Relaxed structures: Pm-3m HfIr3(100) on P-31m BaSb2O6(10-12)

4 cells of HfIr3(100) on 1 of BaSb2O6(10-12), with [011] along [1-210]; the film is strained by −2.2% and −4.3% in the plane and +2.8% along its normal. The learned potential PET-MAD placed the film on the substrate, for up to three pairs of terminations. DFT then relaxed up to 6 Å on each side of the interface, with the rest of the substrate held and the rest of the film rigid, and the same atoms of each slab alone.

The interface (8 Ba, 12 Hf, 36 Ir, 48 O and 16 Sb atoms), relaxed in r2SCAN+rVV10:
120
Lattice="5.3134 0 0 0 10.8561 0 0 0 44.8" pbc="T T F"
O 3.589 7.866 6.928
O 2.026 0.107 7.162
Sb 2.525 9.164 7.711
O 4.271 1.929 7.955
Ba 2.63 5.605 8.207
O 1.647 2.902 8.524
O 1.196 8.096 8.477
Sb 2.659 1.177 8.79
O 3.315 10.125 9.22
O 4.701 4.423 9.483
Sb 5.296 2.485 9.561
O 1.019 0.794 9.863
O 3.656 1.75 10.448
O 1.655 5.806 10.517
Ba 0.086 9.241 10.566
O 4.281 6.736 11.046
Sb 5.306 5.031 11.307
O 0.608 3.155 11.37
O 2.041 8.22 12.019
Sb 2.66 6.333 12.154
O 3.678 4.64 12.403
O 4.292 9.729 12.943
Ba 2.657 2.208 12.955
O 1.021 5.542 12.967
O 1.636 10.632 13.508
Sb 2.657 8.936 13.769
O 3.271 7.041 13.905
O 4.699 1.275 14.446
Sb 0 10.236 14.582
O 1.021 8.541 14.843
O 1.636 2.774 15.384
Ba 0 6.109 15.396
O 3.678 9.443 15.408
O 4.292 3.677 15.949
Sb 0 1.981 16.21
O 0.615 0.086 16.346
O 2.042 5.176 16.887
Sb 2.657 3.281 17.023
O 3.678 1.585 17.284
O 1.021 2.488 17.849
O 4.292 6.675 17.825
Ba 2.657 10.01 17.837
O 1.636 7.578 18.39
Sb 2.657 5.882 18.65
O 3.271 3.987 18.787
O 4.699 9.077 19.328
Sb 0 7.182 19.464
O 1.021 5.486 19.725
Ba 0 3.054 20.278
O 3.678 6.389 20.29
O 1.636 10.576 20.266
O 4.313 0.634 20.857
Sb 0.004 9.77 21.067
O 0.626 7.885 21.2
Sb 2.677 0.211 21.909
O 2.014 2.096 21.886
O 3.693 9.369 22.133
O 1.081 10.171 22.68
Ba 2.413 6.988 22.845
O 4.409 3.419 22.871
O 1.674 4.462 23.402
O 3.233 0.845 23.731
Sb 2.706 2.777 23.656
O 4.684 5.948 24.223
Sb 0.018 4.151 24.503
Ba 0.236 0.019 24.92
O 1.158 2.459 24.928
O 3.657 3.32 25.34
O 1.096 8.072 25.345
Sb 4.424 7.636 25.493
O 0.629 4.53 26.363
O 2.519 10.07 26.516
Hf 1.818 2.877 27.288
Hf 1.545 8.358 27.316
Ir 1.273 0.267 27.942
Hf 4.467 4.951 27.88
Hf 3.96 10.399 27.941
Ir 4.468 2.201 28.044
Ir 1.837 5.512 28.006
Ir 4.151 7.632 27.995
Ir 2.994 3.721 29.868
Ir 0.391 3.751 29.901
Ir 0.247 9.147 29.853
Ir 2.847 9.141 29.942
Ir 2.86 1.064 29.967
Ir 0.312 6.462 30.004
Ir 0.233 1.037 30.098
Ir 2.947 6.455 30.062
Hf 1.601 2.411 32.024
Ir 4.247 2.415 32.007
Ir 1.623 5.107 32.023
Hf 4.288 5.094 31.965
Hf 1.593 7.833 32.015
Ir 4.261 7.822 32.012
Ir 1.568 10.535 32
Hf 4.216 10.521 31.962
Ir 0.27 1.044 34.045
Ir 2.928 1.045 34.045
Ir 0.271 3.759 34.045
Ir 2.927 3.758 34.045
Ir 0.27 6.473 34.045
Ir 2.928 6.473 34.045
Ir 0.271 9.187 34.045
Ir 2.927 9.187 34.045
Hf 1.598 2.402 36.033
Hf 4.255 5.116 36.033
Hf 1.598 7.83 36.033
Hf 4.255 10.544 36.033
Ir 4.255 2.402 36.068
Ir 1.599 5.116 36.068
Ir 4.255 7.83 36.068
Ir 1.599 10.544 36.068
Ir 0.271 1.042 38.01
Ir 2.929 1.042 38.011
Ir 0.273 3.756 38.011
Ir 2.928 3.756 38.01
Ir 0.271 6.47 38.01
Ir 2.929 6.47 38.011
Ir 0.273 9.184 38.011
Ir 2.928 9.184 38.01

The strained slab of Pm-3m HfIr3(100) alone (12 Hf and 36 Ir atoms), relaxed in r2SCAN+rVV10:
48
Lattice="5.3134 0 0 0 10.8561 0 0 0 23.04" pbc="T T F"
Hf 1.494 2.498 6.476
Ir 4.151 2.499 6.508
Ir 1.493 5.213 6.508
Hf 4.15 5.213 6.475
Hf 1.494 7.927 6.476
Ir 4.15 7.927 6.508
Ir 1.494 10.641 6.508
Hf 4.15 10.641 6.475
Ir 0.165 1.141 8.498
Ir 2.822 1.142 8.498
Ir 0.165 3.856 8.498
Ir 2.822 3.856 8.498
Ir 0.165 6.569 8.498
Ir 2.822 6.57 8.498
Ir 0.165 9.284 8.498
Ir 2.822 9.284 8.498
Hf 1.494 2.498 10.523
Ir 4.15 2.498 10.525
Ir 1.494 5.213 10.525
Hf 4.15 5.213 10.523
Hf 1.494 7.927 10.523
Ir 4.15 7.927 10.525
Ir 1.494 10.641 10.525
Hf 4.15 10.641 10.523
Ir 0.165 1.141 12.558
Ir 2.822 1.142 12.558
Ir 0.166 3.856 12.558
Ir 2.822 3.855 12.558
Ir 0.165 6.569 12.558
Ir 2.822 6.57 12.558
Ir 0.166 9.284 12.558
Ir 2.822 9.284 12.558
Hf 1.492 2.499 14.546
Hf 4.149 5.213 14.546
Hf 1.492 7.927 14.546
Hf 4.149 10.641 14.546
Ir 4.15 2.499 14.581
Ir 1.493 5.213 14.581
Ir 4.15 7.927 14.581
Ir 1.493 10.641 14.581
Ir 0.165 1.139 16.522
Ir 2.824 1.139 16.524
Ir 0.167 3.853 16.524
Ir 2.822 3.853 16.522
Ir 0.165 6.567 16.522
Ir 2.824 6.567 16.524
Ir 0.167 9.281 16.524
Ir 2.822 9.281 16.522

The interface (8 Ba, 12 Hf, 36 Ir, 48 O and 16 Sb atoms), relaxed in r2SCAN+rVV10:
120
Lattice="5.3134 0 0 0 10.8561 0 0 0 44.8" pbc="T T F"
O 3.589 7.866 6.921
O 2.026 0.107 7.155
Sb 2.525 9.164 7.705
O 4.271 1.929 7.949
Ba 2.63 5.605 8.2
O 1.647 2.902 8.518
O 1.196 8.096 8.471
Sb 2.659 1.177 8.783
O 3.315 10.125 9.214
O 4.701 4.423 9.477
Sb 5.296 2.485 9.555
O 1.019 0.794 9.857
O 3.656 1.75 10.441
O 1.655 5.806 10.511
Ba 0.086 9.241 10.56
O 4.281 6.736 11.039
Sb 5.306 5.031 11.301
O 0.608 3.155 11.364
O 2.041 8.22 12.012
Sb 2.66 6.333 12.148
O 3.678 4.64 12.396
Ba 2.657 2.208 12.949
O 4.292 9.729 12.937
O 1.021 5.542 12.961
O 1.636 10.632 13.502
Sb 2.657 8.936 13.763
O 3.271 7.041 13.899
O 4.699 1.275 14.44
Sb 0 10.236 14.576
O 1.021 8.541 14.837
O 1.636 2.774 15.378
Ba 0 6.109 15.39
O 3.678 9.443 15.402
O 4.292 3.677 15.943
Sb 0 1.981 16.203
O 0.615 0.086 16.34
O 2.042 5.176 16.881
Sb 2.657 3.281 17.017
O 3.678 1.585 17.278
O 1.021 2.488 17.843
O 4.292 6.675 17.819
Ba 2.657 10.01 17.831
O 1.636 7.578 18.383
Sb 2.657 5.882 18.644
O 3.271 3.987 18.781
O 4.699 9.077 19.321
Sb 0 7.182 19.458
O 1.021 5.486 19.719
Ba 0 3.054 20.271
O 3.678 6.389 20.283
O 1.636 10.576 20.259
O 4.288 0.621 20.786
Sb 0.003 9.775 21.073
O 0.636 7.889 21.21
O 2.068 2.164 21.798
Sb 2.66 0.26 21.865
O 3.691 9.418 22.18
O 1.009 10.377 22.661
Ba 2.727 6.953 22.834
O 4.204 3.59 22.898
O 1.577 4.473 23.584
O 3.236 0.866 23.672
Sb 2.576 2.742 23.66
O 0.902 8.091 24.297
O 0.894 2.181 24.523
Sb 5.232 3.927 24.557
O 4.557 5.769 24.609
Ba 5.187 10.544 24.899
O 3.62 3.081 25.39
Sb 0.136 7.158 25.73
O 3.761 8.204 25.799
O 0.745 4.168 26.353
Ir 0.978 5.689 27.722
Ir 3.594 2.911 27.812
Ir 3.596 8.424 27.824
Ir 3.596 0.245 27.943
Ir 1.008 2.887 27.858
Ir 3.586 5.66 27.893
Ir 0.936 8.45 27.927
Ir 0.963 0.255 27.961
Hf 2.291 4.314 29.848
Ir 4.934 4.297 29.832
Ir 2.283 7.038 29.823
Hf 4.939 7.003 29.813
Ir 2.29 1.621 29.867
Hf 4.936 1.619 29.861
Hf 2.284 9.749 29.92
Ir 4.92 9.729 29.862
Ir 0.954 0.247 31.893
Ir 3.614 0.243 31.913
Ir 0.953 2.964 31.879
Ir 3.611 2.957 31.886
Ir 0.954 5.667 31.867
Ir 3.61 5.675 31.871
Ir 0.95 8.375 31.878
Ir 3.614 8.377 31.892
Ir 2.285 1.599 33.929
Hf 4.941 1.6 33.894
Hf 2.285 4.314 33.894
Ir 4.942 4.313 33.929
Ir 2.285 7.027 33.929
Hf 4.941 7.028 33.894
Hf 2.285 9.742 33.894
Ir 4.942 9.741 33.929
Ir 0.961 0.241 35.936
Ir 3.616 0.24 35.935
Ir 0.96 2.954 35.935
Ir 3.618 2.955 35.936
Ir 0.961 5.669 35.936
Ir 3.616 5.668 35.935
Ir 0.96 8.382 35.935
Ir 3.618 8.383 35.936
Ir 2.288 1.596 37.902
Hf 4.944 1.599 37.94
Hf 2.287 4.313 37.94
Ir 4.945 4.31 37.902
Ir 2.288 7.024 37.902
Hf 4.944 7.027 37.94
Hf 2.287 9.741 37.94
Ir 4.945 9.738 37.902

The strained slab of Pm-3m HfIr3(100) alone (12 Hf and 36 Ir atoms), relaxed in r2SCAN+rVV10:
48
Lattice="5.3134 0 0 0 10.8561 0 0 0 23.04" pbc="T T F"
Ir 0.923 0.26 6.478
Ir 3.58 0.257 6.478
Ir 0.924 2.973 6.478
Ir 3.581 2.972 6.478
Ir 0.923 5.687 6.478
Ir 3.58 5.686 6.478
Ir 0.924 8.401 6.478
Ir 3.581 8.4 6.478
Ir 2.252 1.615 8.443
Hf 4.909 1.615 8.432
Hf 2.252 4.329 8.432
Ir 4.909 4.329 8.443
Ir 2.252 7.043 8.443
Hf 4.909 7.043 8.432
Hf 2.252 9.757 8.432
Ir 4.909 9.757 8.443
Ir 0.923 0.259 10.465
Ir 3.58 0.258 10.465
Ir 0.924 2.972 10.465
Ir 3.58 2.973 10.465
Ir 0.923 5.686 10.465
Ir 3.58 5.686 10.465
Ir 0.924 8.4 10.465
Ir 3.58 8.4 10.465
Ir 2.252 1.615 12.514
Hf 4.908 1.616 12.479
Hf 2.251 4.33 12.479
Ir 4.909 4.329 12.514
Ir 2.252 7.043 12.514
Hf 4.908 7.044 12.479
Hf 2.251 9.758 12.479
Ir 4.909 9.757 12.514
Ir 0.928 0.257 14.521
Ir 3.583 0.256 14.52
Ir 0.926 2.97 14.52
Ir 3.584 2.971 14.521
Ir 0.928 5.685 14.521
Ir 3.583 5.684 14.52
Ir 0.926 8.398 14.52
Ir 3.584 8.399 14.521
Ir 2.254 1.611 16.487
Hf 4.91 1.615 16.525
Hf 2.253 4.329 16.525
Ir 4.911 4.325 16.487
Ir 2.254 7.04 16.487
Hf 4.91 7.043 16.525
Hf 2.253 9.757 16.525
Ir 4.911 9.754 16.487
